Relaxed surfaces of BaZn2Pd2 (I4/mmm)

Miller indices refer to the conventional cell with roughly a = 4.4 Å, c = 11.2 Å. A slab's termination, or an adsorbate's site, needn't be the most stable one. Unless it was free, the lattice is the bulk crystal's, which may come from another functional.

A (112) slab (3 Ba, 6 Pd and 6 Zn atoms), relaxed in RPBE:
15
Lattice="6.3938 0 0 0 6.4163 0 0 0 22.7818" pbc="T T F"
Pd 3.594 0 8.139
Ba 4.752 3.208 8.578
Zn 1.583 1.464 8.696
Zn 1.583 4.953 8.696
Pd 5.989 0 9.421
Pd 1.972 3.208 10.594
Ba 3.174 0 11.391
Zn 6.371 1.681 11.391
Zn 6.371 4.735 11.391
Pd 4.376 3.208 12.188
Pd 0.36 0 13.361
Zn 4.766 1.464 14.086
Zn 4.766 4.953 14.086
Ba 1.596 3.208 14.204
Pd 2.754 0 14.643

A (112) slab with H added as an adsorbate (3 Ba, 1 H, 6 Pd and 6 Zn atoms), relaxed in RPBE with the first 9 atoms held:
16
Lattice="6.3938 0 0 0 6.4163 0 0 0 22.7818" pbc="T T F"
Pd 3.594 0 6.889
Ba 4.752 3.208 7.328
Zn 1.583 1.464 7.446
Zn 1.583 4.953 7.446
Pd 5.989 0 8.171
Pd 1.972 3.208 9.344
Ba 3.174 0 10.141
Zn 6.371 1.681 10.141
Zn 6.371 4.735 10.141
Pd 4.36 3.208 10.865
Pd 0.318 0 12.152
Zn 4.784 1.569 12.817
Zn 4.784 4.845 12.816
Ba 1.621 3.209 12.967
Pd 2.865 6.415 13.393
H 1.146 0.011 13.709

A (112) slab with H added as an adsorbate (3 Ba, 1 H, 6 Pd and 6 Zn atoms), relaxed in RPBE with the first 9 atoms held:
16
Lattice="6.3938 0 0 0 6.4163 0 0 0 22.7818" pbc="T T F"
Pd 3.594 0 6.889
Ba 4.752 3.208 7.328
Zn 1.583 1.464 7.446
Zn 1.583 4.953 7.446
Pd 5.989 0 8.171
Pd 1.972 3.208 9.344
Ba 3.174 0 10.141
Zn 6.371 1.681 10.141
Zn 6.371 4.735 10.141
Pd 4.377 3.195 10.917
Pd 0.349 6.412 12.114
Zn 4.741 4.941 12.822
Zn 4.815 1.523 12.886
Ba 1.612 3.183 13.018
Pd 2.74 0.105 13.427
H 3.59 1.348 14.258
